Relaxed structures from a DFT study of chain-C6 adsorbed on Si-terminated Mo3Si(110)

They can include metastable forms and reference structures, such as a clean host or a free molecule. Learned potentials proposed many of the starting structures, and made any amorphous part.

A slab (C6Mo48Si24), relaxed in rev-vdW-DF2 with the first 32 atoms held:
78
Lattice="11.9807 0 0 -3.9936 11.2955 0 0 0 22.5" pbc="T T F"
Si 5.99 0 6
Si 9.984 1.412 6
Si 1.997 2.824 6
Si 5.99 4.236 6
Si -1.997 5.648 6
Si 1.997 7.06 6
Si 5.99 8.472 6
Si -1.997 9.884 6
Mo 0.499 0.706 6.865
Mo 3.494 0.706 6.865
Mo -0.499 3.53 6.865
Mo 8.486 3.53 6.865
Mo 4.493 6.354 6.865
Mo 7.488 6.354 6.865
Mo 0.499 9.178 6.865
Mo 3.494 9.178 6.865
Mo 7.987 0.706 7.729
Mo 5.99 2.118 7.729
Mo 3.994 3.53 7.729
Mo 1.997 4.942 7.729
Mo 0 6.354 7.729
Mo -1.997 7.766 7.729
Mo 7.987 9.178 7.729
Mo 5.99 10.589 7.729
Mo 1.498 2.118 8.594
Mo 10.483 2.118 8.594
Mo 6.489 4.942 8.594
Mo 9.485 4.942 8.594
Mo 2.496 7.766 8.594
Mo 5.491 7.766 8.594
Mo -1.498 10.589 8.594
Mo 1.498 10.589 8.594
Si -0.002 0.008 9.439
Si 3.989 1.408 9.44
Si -0.016 4.226 9.43
Si 0.002 8.465 9.435
Si 4.011 9.878 9.418
Si 8.002 2.857 9.456
Si 4.013 5.649 9.457
Si 7.988 7.035 9.452
Mo 6.542 0.739 10.266
Mo 2.551 3.59 10.274
Mo 1.454 6.261 10.3
Mo -2.518 9.134 10.282
Mo 9.438 0.634 10.356
Mo 5.449 3.456 10.381
Mo -1.451 6.408 10.354
Mo 6.568 9.23 10.366
Mo 0.037 2.138 11.115
Mo 3.924 7.806 11.083
Mo 1.971 9.199 11.141
Mo 1.998 0.697 11.158
Mo 9.987 3.483 11.156
Mo 7.963 4.982 11.186
Mo 5.947 6.412 11.159
Mo -0.016 10.585 11.167
Mo 7.509 2.147 12.017
Mo 4.473 2.062 12.107
Mo 0.497 4.879 12.079
Mo 8.539 7.67 12.108
Mo -0.435 7.845 12.1
Mo 4.431 10.492 12.083
Mo 7.537 10.633 12.139
Mo 3.5 5.088 12.165
Si 6.044 0.059 12.692
Si 2.045 2.898 12.683
Si 1.929 7.03 12.686
Si -2.039 9.82 12.709
Si 10.012 1.304 12.818
Si -1.807 5.681 12.85
Si 5.978 8.613 12.839
Si 5.913 4.038 12.979
C 9.211 2.889 13.158
C 5.083 5.819 13.162
C 7.461 6.259 13.326
C 8.951 4.275 13.364
C 6.101 6.785 13.391
C 7.612 4.828 13.466

A slab (C6Mo48Si24), relaxed in rev-vdW-DF2 with the first 32 atoms held:
78
Lattice="11.9807 0 0 -3.9936 11.2955 0 0 0 22.5" pbc="T T F"
Si 5.99 0 6
Si 9.984 1.412 6
Si 1.997 2.824 6
Si 5.99 4.236 6
Si -1.997 5.648 6
Si 1.997 7.06 6
Si 5.99 8.472 6
Si -1.997 9.884 6
Mo 0.499 0.706 6.865
Mo 3.494 0.706 6.865
Mo -0.499 3.53 6.865
Mo 8.486 3.53 6.865
Mo 4.493 6.354 6.865
Mo 7.488 6.354 6.865
Mo 0.499 9.178 6.865
Mo 3.494 9.178 6.865
Mo 7.987 0.706 7.729
Mo 5.99 2.118 7.729
Mo 3.994 3.53 7.729
Mo 1.997 4.942 7.729
Mo 0 6.354 7.729
Mo -1.997 7.766 7.729
Mo 7.987 9.178 7.729
Mo 5.99 10.589 7.729
Mo 1.498 2.118 8.594
Mo 10.483 2.118 8.594
Mo 6.489 4.942 8.594
Mo 9.485 4.942 8.594
Mo 2.496 7.766 8.594
Mo 5.491 7.766 8.594
Mo -1.498 10.589 8.594
Mo 1.498 10.589 8.594
Si 3.962 1.42 9.398
Si 7.994 2.823 9.43
Si -0.007 4.218 9.441
Si 3.99 5.658 9.44
Si 7.984 7.055 9.436
Si 0.008 8.484 9.444
Si 3.977 9.868 9.44
Si 0.016 0.022 9.485
Mo 9.439 0.624 10.349
Mo 6.548 0.777 10.342
Mo 5.454 3.469 10.287
Mo 1.425 6.274 10.326
Mo -1.454 6.431 10.293
Mo 6.527 9.228 10.283
Mo 2.533 3.596 10.353
Mo -2.555 9.106 10.359
Mo 0.028 10.652 11.03
Mo 9.968 3.565 11.121
Mo 1.985 0.735 11.19
Mo -0.072 2.142 11.205
Mo 7.987 4.957 11.156
Mo 5.991 6.354 11.159
Mo 4.014 7.771 11.175
Mo 1.996 9.148 11.201
Mo 4.496 2.074 11.96
Mo 7.511 2.22 12.115
Mo 0.473 4.87 12.141
Mo 3.587 4.997 12.102
Mo 8.431 7.683 12.119
Mo -0.371 7.841 12.146
Mo 4.424 10.5 12.095
Mo 7.537 10.659 12.143
Si 5.963 4.187 12.703
Si -1.927 5.709 12.688
Si 2.024 6.899 12.698
Si 6.045 8.551 12.702
Si 6.129 0.124 12.827
Si 9.719 1.363 12.82
C 0.541 9.587 12.827
Si -2.118 9.712 12.848
Si 2.166 2.981 12.862
C 0.694 0.804 13.294
C 11.441 1.34 13.268
C 0.317 10.932 13.286
C -1.098 11.253 13.394
C 2.075 1.141 13.49

A slab (C6Mo48Si24), relaxed in rev-vdW-DF2 with the first 32 atoms held:
78
Lattice="11.9807 0 0 -3.9936 11.2955 0 0 0 22.5" pbc="T T F"
Si 5.99 0 6
Si 9.984 1.412 6
Si 1.997 2.824 6
Si 5.99 4.236 6
Si -1.997 5.648 6
Si 1.997 7.06 6
Si 5.99 8.472 6
Si -1.997 9.884 6
Mo 0.499 0.706 6.865
Mo 3.494 0.706 6.865
Mo -0.499 3.53 6.865
Mo 8.486 3.53 6.865
Mo 4.493 6.354 6.865
Mo 7.488 6.354 6.865
Mo 0.499 9.178 6.865
Mo 3.494 9.178 6.865
Mo 7.987 0.706 7.729
Mo 5.99 2.118 7.729
Mo 3.994 3.53 7.729
Mo 1.997 4.942 7.729
Mo 0 6.354 7.729
Mo -1.997 7.766 7.729
Mo 7.987 9.178 7.729
Mo 5.99 10.589 7.729
Mo 1.498 2.118 8.594
Mo 10.483 2.118 8.594
Mo 6.489 4.942 8.594
Mo 9.485 4.942 8.594
Mo 2.496 7.766 8.594
Mo 5.491 7.766 8.594
Mo -1.498 10.589 8.594
Mo 1.498 10.589 8.594
Si -0.001 0.015 9.443
Si 3.994 1.397 9.443
Si 7.994 2.824 9.435
Si 0.001 4.223 9.424
Si 4.001 5.653 9.435
Si 7.979 7.054 9.435
Si -0.001 8.485 9.424
Si 3.987 9.884 9.435
Mo 9.418 0.625 10.321
Mo 6.556 0.787 10.321
Mo 5.449 3.439 10.347
Mo 2.576 3.588 10.318
Mo 1.439 6.261 10.31
Mo -1.439 6.447 10.31
Mo -2.576 9.12 10.318
Mo 6.532 9.269 10.347
Mo 0.018 2.123 11.146
Mo 9.993 3.559 11.132
Mo 7.988 4.947 11.147
Mo 5.99 6.354 11.147
Mo 3.993 7.761 11.147
Mo 1.987 9.149 11.132
Mo -0.018 10.584 11.146
Mo 1.997 0.706 11.202
Mo 0.466 4.875 12.106
Mo 3.517 5.039 12.078
Mo 8.463 7.668 12.077
Mo -0.466 7.832 12.106
Mo 4.51 2.028 12.203
Mo 7.539 2.252 12.17
Mo 4.441 10.457 12.17
Mo 7.471 10.68 12.202
Si 9.959 1.482 12.636
Si 2.021 11.226 12.635
Si 2.062 2.893 12.705
Si 5.928 4.32 12.742
Si -1.935 5.701 12.686
Si 1.935 7.006 12.686
Si 6.052 8.388 12.742
Si -2.062 9.815 12.705
C 5.924 2.766 13.74
C 6.057 9.942 13.741
C 6.837 2.044 14.429
C 5.143 10.665 14.426
C 8.376 0.185 15.08
C 7.597 1.228 15.083

A slab (C6Mo48Si24), relaxed in rev-vdW-DF2 with the first 32 atoms held:
78
Lattice="11.9807 0 0 -3.9936 11.2955 0 0 0 22.5" pbc="T T F"
Si 5.99 0 6
Si 9.984 1.412 6
Si 1.997 2.824 6
Si 5.99 4.236 6
Si -1.997 5.648 6
Si 1.997 7.06 6
Si 5.99 8.472 6
Si -1.997 9.884 6
Mo 0.499 0.706 6.865
Mo 3.494 0.706 6.865
Mo -0.499 3.53 6.865
Mo 8.486 3.53 6.865
Mo 4.493 6.354 6.865
Mo 7.488 6.354 6.865
Mo 0.499 9.178 6.865
Mo 3.494 9.178 6.865
Mo 7.987 0.706 7.729
Mo 5.99 2.118 7.729
Mo 3.994 3.53 7.729
Mo 1.997 4.942 7.729
Mo 0 6.354 7.729
Mo -1.997 7.766 7.729
Mo 7.987 9.178 7.729
Mo 5.99 10.589 7.729
Mo 1.498 2.118 8.594
Mo 10.483 2.118 8.594
Mo 6.489 4.942 8.594
Mo 9.485 4.942 8.594
Mo 2.496 7.766 8.594
Mo 5.491 7.766 8.594
Mo -1.498 10.589 8.594
Mo 1.498 10.589 8.594
Si 0.004 0.004 9.421
Si 3.967 1.402 9.439
Si -0.018 4.253 9.425
Si 3.993 5.639 9.435
Si 7.99 7.046 9.448
Si -0.005 8.481 9.43
Si 3.994 9.874 9.434
Si 8.02 2.845 9.504
Mo 6.534 0.755 10.274
Mo 5.455 3.45 10.34
Mo 1.467 6.316 10.281
Mo -2.556 9.095 10.315
Mo 6.547 9.263 10.305
Mo 9.435 0.639 10.359
Mo 2.534 3.597 10.361
Mo -1.441 6.417 10.368
Mo -0.005 2.148 11.005
Mo 5.966 6.38 11.114
Mo 1.96 0.646 11.16
Mo 10.017 3.62 11.222
Mo 7.906 4.969 11.184
Mo 3.982 7.778 11.157
Mo 1.986 9.174 11.155
Mo 0.013 10.603 11.15
Mo 4.41 2.027 12.055
Mo 0.565 4.826 12.099
Mo 3.526 5.044 12.106
Mo 8.43 7.737 12.123
Mo -0.406 7.853 12.095
Mo 4.424 10.485 12.098
Mo 7.648 10.666 12.128
Mo 7.574 2.184 12.152
Si 6.033 0.092 12.684
Si 1.953 6.996 12.711
Si 6.046 8.534 12.689
Si -1.981 9.76 12.695
Si 2.047 2.765 12.792
Si 5.729 4.163 12.832
Si 9.767 1.148 12.885
C 0.593 1.413 12.947
Si -1.921 5.964 12.871
C 7.46 4.126 13.249
C -0.633 2.098 13.278
C -0.741 3.549 13.303
C 8.7 3.592 13.398
C 9.986 4.185 13.499

A slab (C6Mo48Si24), relaxed in rev-vdW-DF2 with the first 32 atoms held:
78
Lattice="11.9807 0 0 -3.9936 11.2955 0 0 0 22.5" pbc="T T F"
Si 5.99 0 6
Si 9.984 1.412 6
Si 1.997 2.824 6
Si 5.99 4.236 6
Si -1.997 5.648 6
Si 1.997 7.06 6
Si 5.99 8.472 6
Si -1.997 9.884 6
Mo 0.499 0.706 6.865
Mo 3.494 0.706 6.865
Mo -0.499 3.53 6.865
Mo 8.486 3.53 6.865
Mo 4.493 6.354 6.865
Mo 7.488 6.354 6.865
Mo 0.499 9.178 6.865
Mo 3.494 9.178 6.865
Mo 7.987 0.706 7.729
Mo 5.99 2.118 7.729
Mo 3.994 3.53 7.729
Mo 1.997 4.942 7.729
Mo 0 6.354 7.729
Mo -1.997 7.766 7.729
Mo 7.987 9.178 7.729
Mo 5.99 10.589 7.729
Mo 1.498 2.118 8.594
Mo 10.483 2.118 8.594
Mo 6.489 4.942 8.594
Mo 9.485 4.942 8.594
Mo 2.496 7.766 8.594
Mo 5.491 7.766 8.594
Mo -1.498 10.589 8.594
Mo 1.498 10.589 8.594
Si 0.001 0.008 9.436
Si 3.987 1.393 9.436
Si -0.011 4.237 9.428
Si 4.008 5.654 9.435
Si 0.008 8.474 9.423
Si 3.989 9.876 9.438
Si 7.988 2.834 9.461
Si 7.972 7.045 9.465
Mo 9.41 0.632 10.318
Mo 6.549 0.769 10.34
Mo 5.468 3.434 10.309
Mo 2.564 3.616 10.307
Mo 1.447 6.269 10.304
Mo -1.457 6.443 10.344
Mo -2.547 9.103 10.298
Mo 6.536 9.259 10.323
Mo 0.019 2.141 11.126
Mo 9.97 3.526 11.142
Mo 1.992 9.18 11.134
Mo -0.037 10.566 11.143
Mo 1.989 0.698 11.156
Mo 7.982 4.962 11.237
Mo 5.958 6.36 11.158
Mo 3.974 7.77 11.171
Mo 4.415 2.043 12.064
Mo 0.487 4.872 12.105
Mo 3.528 4.998 12.108
Mo -0.424 7.873 12.073
Mo 7.538 10.644 12.096
Mo 7.621 2.188 12.229
Mo 8.348 7.687 12.165
Mo 4.383 10.527 12.201
Si 10.056 1.366 12.649
Si 5.877 0.008 12.71
Si 2.038 2.879 12.685
Si 5.878 4.136 12.68
Si 1.951 7.005 12.678
Si 5.984 8.559 12.727
Si -2.072 9.79 12.697
Si -1.782 5.739 12.752
C 8.47 6.009 13.444
C 7.474 0.321 13.735
C 8.085 5.111 14.356
C 7.549 1.469 14.452
C 7.662 2.711 14.731
C 7.83 4.007 14.937
